Relaxed structures: F-43m GaSb(100) on Fm-3m HgF2(100)

4 cells of GaSb(100) on 5 of HgF2(100), with [01-1] along [01-3]; the film is strained by +1.4% and +1.4% in the plane and −1.2% along its normal. The learned potential PET-MAD placed the film on the substrate, for up to three pairs of terminations. DFT then relaxed up to 6 Å on each side of the interface, with the rest of the substrate held and the rest of the film rigid, and the same atoms of each slab alone.

The interface (80 F, 32 Ga, 40 Hg and 32 Sb atoms), relaxed in r2SCAN+rVV10:
184
Lattice="3.9174 7.8347 0 -7.8347 3.9174 0 0 0 60.48" pbc="T T F"
F -5.895 4.426 6.727
F -1.977 4.426 6.727
F 1.94 4.427 6.727
F -1.977 8.344 6.727
F 1.94 8.344 6.727
Hg -1.966 2.237 7.854
Hg -5.883 6.154 7.854
Hg -1.966 6.154 7.854
Hg 1.951 6.154 7.854
Hg -1.966 10.071 7.854
F -0.007 1.932 9.277
F -5.882 3.822 9.326
F -1.964 3.822 9.326
F -3.925 5.849 9.277
F -0.007 5.849 9.277
F -5.882 7.74 9.326
F -1.964 7.74 9.326
F 1.953 7.74 9.326
F -3.925 9.766 9.277
F -0.007 9.766 9.277
Hg -3.919 3.913 10.679
Hg -0.002 3.914 10.679
Hg -3.919 7.831 10.679
Hg -0.002 7.831 10.679
Hg 3.916 7.831 10.679
F -3.917 1.959 12.061
F 0 1.959 12.061
F -5.876 3.917 12.061
F -1.959 3.917 12.061
F 1.959 3.917 12.061
F -3.917 5.876 12.061
F 0 5.876 12.061
F -1.959 7.835 12.061
F 1.959 7.835 12.061
F -3.917 9.793 12.061
Hg -1.959 1.959 13.446
Hg -5.876 5.876 13.446
Hg -1.959 5.876 13.446
Hg 1.959 5.876 13.446
Hg -1.959 9.793 13.446
F -3.917 1.959 14.831
F 0 1.959 14.831
F -5.876 3.917 14.831
F -1.959 3.917 14.831
F 1.959 3.917 14.831
F -3.917 5.876 14.831
F 0 5.876 14.831
F -1.959 7.835 14.831
F 1.959 7.835 14.831
F -3.917 9.793 14.831
Hg 0 0 16.216
Hg -3.917 3.917 16.216
Hg 0 3.917 16.216
Hg -3.917 7.835 16.216
Hg 0 7.835 16.216
F -3.917 1.959 17.601
F 0 1.959 17.601
F -5.876 3.917 17.601
F -1.959 3.917 17.601
F 1.959 3.917 17.601
F -3.917 5.876 17.601
F 0 5.876 17.601
F -1.959 7.835 17.601
F 1.959 7.835 17.601
F -3.917 9.793 17.601
Hg -1.959 1.959 18.986
Hg -5.876 5.876 18.986
Hg -1.959 5.876 18.986
Hg 1.959 5.876 18.986
Hg -1.959 9.793 18.986
F -3.917 1.959 20.371
F 0 1.959 20.371
F -5.876 3.917 20.371
F -1.959 3.917 20.371
F 1.959 3.917 20.371
F -3.917 5.876 20.371
F 0 5.876 20.371
F -1.959 7.835 20.371
F 1.959 7.835 20.371
F -3.917 9.793 20.371
Hg 0 0 21.756
Hg -3.917 3.917 21.756
Hg 0 3.917 21.756
Hg -3.917 7.835 21.756
Hg 0 7.835 21.756
F 1.968 3.994 22.924
F 0.055 1.949 23.133
F -3.843 5.838 23.12
F 1.951 7.845 23.053
F -0.01 9.794 23.144
F -5.84 3.908 23.217
F -0.095 5.886 23.18
F -1.979 7.85 23.215
F -3.87 9.849 23.16
F -1.939 3.893 23.304
Hg 1.937 5.948 24.414
Hg -1.859 2.006 24.525
Hg -5.809 5.802 24.467
Hg -1.972 9.754 24.561
Hg -1.919 5.926 24.671
F 1.844 3.891 25.368
F 1.947 7.928 25.691
F -3.824 2.26 25.897
F -3.862 5.946 25.872
F 0.07 1.904 26.005
F 0.055 5.982 25.985
F -3.984 9.603 26.001
F -6.054 3.78 26.071
F -1.751 7.988 26.124
F -1.716 3.94 26.311
Hg 0.354 3.921 27.24
Hg -3.857 3.922 27.303
Hg 3.849 7.7 27.272
Hg -0.014 8.011 27.365
Hg -4.782 7.977 27.544
F -6.465 5.555 28.845
F -2.535 7.939 28.99
F -0.234 5.569 29.055
Sb 1.972 7.97 29.109
Sb -4.523 5.508 29.265
F -0.233 3.479 30.475
Ga 0.832 5.934 30.488
F -2.114 9.873 30.603
Ga -1.107 1.941 30.847
Ga -2.838 8.088 30.758
Ga -5.146 3.703 31.034
Sb -5.138 8.636 32.035
Sb -1.09 6.719 32.193
Sb -3.104 2.775 32.361
Sb -7.139 4.71 32.39
Ga -6.069 6.722 33.72
Ga -4.196 10.52 33.739
Ga -2.139 4.793 33.754
Ga -0.198 8.643 33.787
Sb -0.2 3.776 35.263
Sb -4.117 5.734 35.263
Sb 1.759 7.693 35.263
Sb -2.158 9.652 35.263
Ga -1.179 1.817 36.772
Ga -5.096 3.776 36.772
Ga 0.78 5.734 36.772
Ga -3.138 7.693 36.772
Sb -3.138 2.796 38.28
Sb -7.055 4.755 38.28
Sb -1.179 6.713 38.28
Sb -5.096 8.672 38.28
Ga -2.159 4.755 39.789
Ga -6.076 6.713 39.789
Ga -0.2 8.672 39.789
Ga -4.117 10.631 39.789
Sb -0.2 3.776 41.297
Sb -4.117 5.734 41.297
Sb 1.759 7.693 41.297
Sb -2.158 9.652 41.297
Ga -1.179 1.817 42.806
Ga -5.096 3.776 42.806
Ga 0.78 5.734 42.806
Ga -3.138 7.693 42.806
Sb -3.138 2.796 44.314
Sb -7.055 4.755 44.314
Sb -1.179 6.713 44.314
Sb -5.096 8.672 44.314
Ga -2.159 4.755 45.823
Ga -6.076 6.713 45.823
Ga -0.2 8.672 45.823
Ga -4.117 10.631 45.823
Sb -0.2 3.776 47.331
Sb -4.117 5.734 47.331
Sb 1.759 7.693 47.331
Sb -2.158 9.652 47.331
Ga -1.188 1.796 48.848
Ga -5.087 3.794 48.842
Ga 0.79 5.753 48.842
Ga -3.147 7.672 48.848
Sb -3.132 2.814 50.378
Sb -7.044 4.768 50.377
Sb -1.168 6.727 50.377
Sb -5.091 8.69 50.378
Ga 1.247 3.073 51.768
Ga -1.629 4.51 51.771
Ga -0.712 8.949 51.768
Ga -3.587 10.386 51.771
Sb -0.236 3.699 53.746
Sb -2.195 9.575 53.746

The strained slab of F-43m GaSb(100) alone (32 Ga and 32 Sb atoms), relaxed in r2SCAN+rVV10:
64
Lattice="3.9174 7.8347 0 -7.8347 3.9174 0 0 0 38.4" pbc="T T F"
Sb 2.283 7.512 6.796
Sb -4.745 6.129 6.915
Ga -1.373 1.34 8.688
Ga -4.81 4.329 8.697
Ga 1.109 6.303 8.687
Ga -3.346 7.259 8.699
Sb -3.075 2.861 10.092
Sb -7.008 4.804 10.124
Sb -1.128 6.754 10.091
Sb -5.044 8.733 10.124
Ga -6.033 6.772 11.637
Ga -0.173 8.739 11.632
Ga -4.069 10.687 11.647
Ga -2.09 4.802 11.651
Sb -0.152 3.832 13.162
Sb -4.07 5.79 13.162
Sb 1.806 7.749 13.162
Sb -2.111 9.708 13.162
Ga -1.132 1.873 14.671
Ga -5.049 3.832 14.671
Ga 0.827 5.791 14.671
Ga -3.09 7.749 14.671
Sb -3.09 2.852 16.179
Sb -7.008 4.811 16.179
Sb -1.132 6.77 16.179
Sb -5.049 8.729 16.179
Ga -2.111 4.811 17.688
Ga -6.029 6.77 17.688
Ga -0.152 8.729 17.688
Ga -4.07 10.687 17.688
Sb -0.152 3.832 19.196
Sb -4.07 5.79 19.196
Sb 1.806 7.749 19.196
Sb -2.111 9.708 19.196
Ga -1.132 1.873 20.705
Ga -5.049 3.832 20.705
Ga 0.827 5.791 20.705
Ga -3.09 7.749 20.705
Sb -3.09 2.852 22.213
Sb -7.008 4.811 22.213
Sb -1.132 6.77 22.213
Sb -5.049 8.729 22.213
Ga -2.111 4.811 23.722
Ga -6.029 6.77 23.722
Ga -0.152 8.729 23.722
Ga -4.07 10.687 23.722
Sb -0.152 3.832 25.231
Sb -4.07 5.79 25.231
Sb 1.806 7.749 25.231
Sb -2.111 9.708 25.231
Ga -1.141 1.853 26.748
Ga -5.039 3.851 26.741
Ga 0.837 5.809 26.741
Ga -3.099 7.729 26.748
Sb -3.085 2.87 28.277
Sb -6.997 4.825 28.276
Sb -1.121 6.783 28.276
Sb -5.043 8.746 28.277
Ga 1.294 3.129 29.667
Ga -1.581 4.567 29.671
Ga -0.664 9.005 29.667
Ga -3.54 10.443 29.671
Sb -0.189 3.755 31.645
Sb -2.148 9.631 31.645

The interface (80 F, 32 Ga, 40 Hg and 32 Sb atoms), relaxed in r2SCAN+rVV10:
184
Lattice="3.9174 7.8347 0 -7.8347 3.9174 0 0 0 60.48" pbc="T T F"
F -5.895 4.426 7.934
F -1.977 4.426 7.934
F 1.94 4.427 7.934
F -1.977 8.344 7.934
F 1.94 8.344 7.934
Hg -1.966 2.237 9.061
Hg -5.883 6.154 9.061
Hg -1.966 6.154 9.061
Hg 1.951 6.154 9.061
Hg -1.966 10.071 9.061
F -0.007 1.932 10.484
F -5.882 3.822 10.532
F -1.964 3.822 10.532
F -3.925 5.849 10.484
F -0.007 5.849 10.484
F -5.882 7.74 10.532
F -1.964 7.74 10.532
F 1.953 7.74 10.532
F -3.925 9.766 10.484
F -0.007 9.766 10.484
Hg -3.919 3.913 11.885
Hg -0.002 3.914 11.885
Hg -3.919 7.831 11.885
Hg -0.002 7.831 11.885
Hg 3.916 7.831 11.885
F -3.917 1.959 13.267
F 0 1.959 13.267
F -5.876 3.917 13.267
F -1.959 3.917 13.267
F 1.959 3.917 13.267
F -3.917 5.876 13.267
F 0 5.876 13.267
F -1.959 7.835 13.267
F 1.959 7.835 13.267
F -3.917 9.793 13.267
Hg -1.959 1.959 14.652
Hg -5.876 5.876 14.652
Hg -1.959 5.876 14.652
Hg 1.959 5.876 14.652
Hg -1.959 9.793 14.652
F -3.917 1.959 16.037
F 0 1.959 16.037
F -5.876 3.917 16.037
F -1.959 3.917 16.037
F 1.959 3.917 16.037
F -3.917 5.876 16.037
F 0 5.876 16.037
F -1.959 7.835 16.037
F 1.959 7.835 16.037
F -3.917 9.793 16.037
Hg 0 0 17.422
Hg -3.917 3.917 17.422
Hg 0 3.917 17.422
Hg -3.917 7.835 17.422
Hg 0 7.835 17.422
F -3.917 1.959 18.807
F 0 1.959 18.807
F -5.876 3.917 18.807
F -1.959 3.917 18.807
F 1.959 3.917 18.807
F -3.917 5.876 18.807
F 0 5.876 18.807
F -1.959 7.835 18.807
F 1.959 7.835 18.807
F -3.917 9.793 18.807
Hg -1.959 1.959 20.192
Hg -5.876 5.876 20.192
Hg -1.959 5.876 20.192
Hg 1.959 5.876 20.192
Hg -1.959 9.793 20.192
F -3.917 1.959 21.577
F 0 1.959 21.577
F -5.876 3.917 21.577
F -1.959 3.917 21.577
F 1.959 3.917 21.577
F -3.917 5.876 21.577
F 0 5.876 21.577
F -1.959 7.835 21.577
F 1.959 7.835 21.577
F -3.917 9.793 21.577
Hg 0 0 22.962
Hg -3.917 3.917 22.962
Hg 0 3.917 22.962
Hg -3.917 7.835 22.962
Hg 0 7.835 22.962
F -0.029 1.947 24.285
F -5.886 3.829 24.342
F -1.948 3.917 24.329
F 1.961 3.93 24.307
F -3.91 5.868 24.288
F -1.956 7.857 24.307
F 0.053 5.902 24.355
F 1.962 7.88 24.424
F -3.919 9.8 24.372
F -0.009 9.795 24.411
Hg -5.884 5.819 25.555
Hg -1.931 5.905 25.657
Hg -2.033 1.965 25.799
Hg 2.013 5.946 25.756
Hg -2.002 9.758 25.826
F 0.052 1.94 26.924
F -4 5.709 26.948
F 1.931 3.888 26.974
F -2.008 4.006 27.031
F -1.954 7.777 27.032
F 0.055 5.941 27.129
F -5.828 3.909 27.166
F -3.976 9.972 27.198
F -0.055 9.734 27.27
F 1.907 7.867 27.362
Hg 0.059 3.91 28.187
Hg -4.029 7.411 28.404
Hg 0.039 0.128 28.548
Hg -3.983 3.877 28.577
Hg 0.004 7.782 28.686
F -1.644 2.224 28.868
F -2.37 10.141 29.581
F 1.747 5.863 29.706
F -0.507 4.247 30.248
Ga -3.143 8.629 30.294
Ga -1.434 2.38 30.691
F 1.758 8.424 30.851
Sb -6.881 5.221 31.034
Sb -3.585 3.707 31.225
Sb -1.056 7.443 31.167
Sb 2.561 5.525 31.472
Ga 1.395 3.455 32.62
Ga -2.396 5.604 32.615
Ga 3.382 7.719 32.691
Ga -0.557 9.513 32.727
Sb -0.494 4.547 34.17
Sb -4.376 6.575 34.171
Sb 1.438 8.583 34.24
Sb -2.525 10.47 34.224
Ga -1.45 2.629 35.722
Ga -5.367 4.588 35.722
Ga 0.509 6.547 35.722
Ga -3.408 8.505 35.722
Sb 0.509 1.65 37.231
Sb -3.408 3.608 37.231
Sb 2.468 5.567 37.231
Sb -1.45 7.526 37.231
Ga 1.488 3.609 38.739
Ga -2.429 5.567 38.739
Ga 3.447 7.526 38.739
Ga -0.47 9.485 38.739
Sb -0.47 4.588 40.248
Sb -4.388 6.547 40.248
Sb 1.488 8.505 40.248
Sb -2.429 10.464 40.248
Ga -1.45 2.629 41.756
Ga -5.367 4.588 41.756
Ga 0.509 6.547 41.756
Ga -3.408 8.505 41.756
Sb 0.509 1.65 43.265
Sb -3.408 3.608 43.265
Sb 2.468 5.567 43.265
Sb -1.45 7.526 43.265
Ga 1.488 3.609 44.773
Ga -2.429 5.567 44.773
Ga 3.447 7.526 44.773
Ga -0.47 9.485 44.773
Sb -0.47 4.588 46.282
Sb -4.388 6.547 46.282
Sb 1.488 8.505 46.282
Sb -2.429 10.464 46.282
Ga -1.45 2.629 47.79
Ga -5.367 4.588 47.79
Ga 0.509 6.547 47.79
Ga -3.408 8.505 47.79
Sb 0.519 1.652 49.288
Sb -3.415 3.616 49.288
Sb 2.461 5.574 49.288
Sb -1.44 7.528 49.288
Ga 1.492 3.611 50.845
Ga -2.425 5.57 50.843
Ga 3.451 7.528 50.843
Ga -0.467 9.487 50.845
Sb -0.605 4.318 52.435
Sb -4.241 6.833 52.437
Sb 1.635 8.792 52.437
Sb -2.563 10.194 52.435
Ga -5.354 4.594 52.522
Ga 0.522 6.553 52.522

The strained slab of F-43m GaSb(100) alone (32 Ga and 32 Sb atoms), relaxed in r2SCAN+rVV10:
64
Lattice="3.9174 7.8347 0 -7.8347 3.9174 0 0 0 34.56" pbc="T T F"
Ga -1.436 2.636 6.473
Ga -3.395 8.512 6.473
Sb -3.694 3.765 6.568
Sb -7.011 5.425 6.568
Sb 2.182 5.724 6.568
Sb -1.136 7.383 6.568
Ga 1.501 3.616 8.193
Ga -2.416 5.575 8.192
Ga 3.46 7.534 8.192
Ga -0.457 9.492 8.193
Sb -0.46 4.59 9.735
Sb -4.372 6.559 9.735
Sb 1.504 8.517 9.735
Sb -2.418 10.466 9.735
Ga -1.436 2.636 11.245
Ga -5.353 4.595 11.245
Ga 0.523 6.553 11.245
Ga -3.394 8.512 11.245
Sb 0.523 1.657 12.754
Sb -3.394 3.615 12.754
Sb 2.482 5.574 12.754
Sb -1.436 7.533 12.754
Ga 1.502 3.615 14.262
Ga -2.415 5.574 14.262
Ga 3.461 7.533 14.262
Ga -0.456 9.491 14.262
Sb -0.456 4.595 15.771
Sb -4.374 6.553 15.771
Sb 1.502 8.512 15.771
Sb -2.415 10.471 15.771
Ga -1.436 2.636 17.279
Ga -5.353 4.595 17.279
Ga 0.523 6.553 17.279
Ga -3.394 8.512 17.279
Sb 0.523 1.657 18.788
Sb -3.394 3.615 18.788
Sb 2.482 5.574 18.788
Sb -1.436 7.533 18.788
Ga 1.502 3.615 20.296
Ga -2.415 5.574 20.296
Ga 3.461 7.533 20.296
Ga -0.456 9.491 20.296
Sb -0.456 4.595 21.805
Sb -4.374 6.553 21.805
Sb 1.502 8.512 21.805
Sb -2.415 10.471 21.805
Ga -1.436 2.636 23.313
Ga -5.353 4.595 23.313
Ga 0.523 6.553 23.313
Ga -3.394 8.512 23.313
Sb 0.533 1.659 24.811
Sb -3.401 3.623 24.811
Sb 2.475 5.581 24.811
Sb -1.426 7.535 24.811
Ga 1.506 3.618 26.368
Ga -2.411 5.576 26.366
Ga 3.465 7.535 26.366
Ga -0.453 9.494 26.368
Sb -0.591 4.325 27.958
Ga -5.34 4.601 28.045
Ga 0.536 6.56 28.045
Sb -4.227 6.84 27.96
Sb 1.649 8.799 27.96
Sb -2.549 10.201 27.958
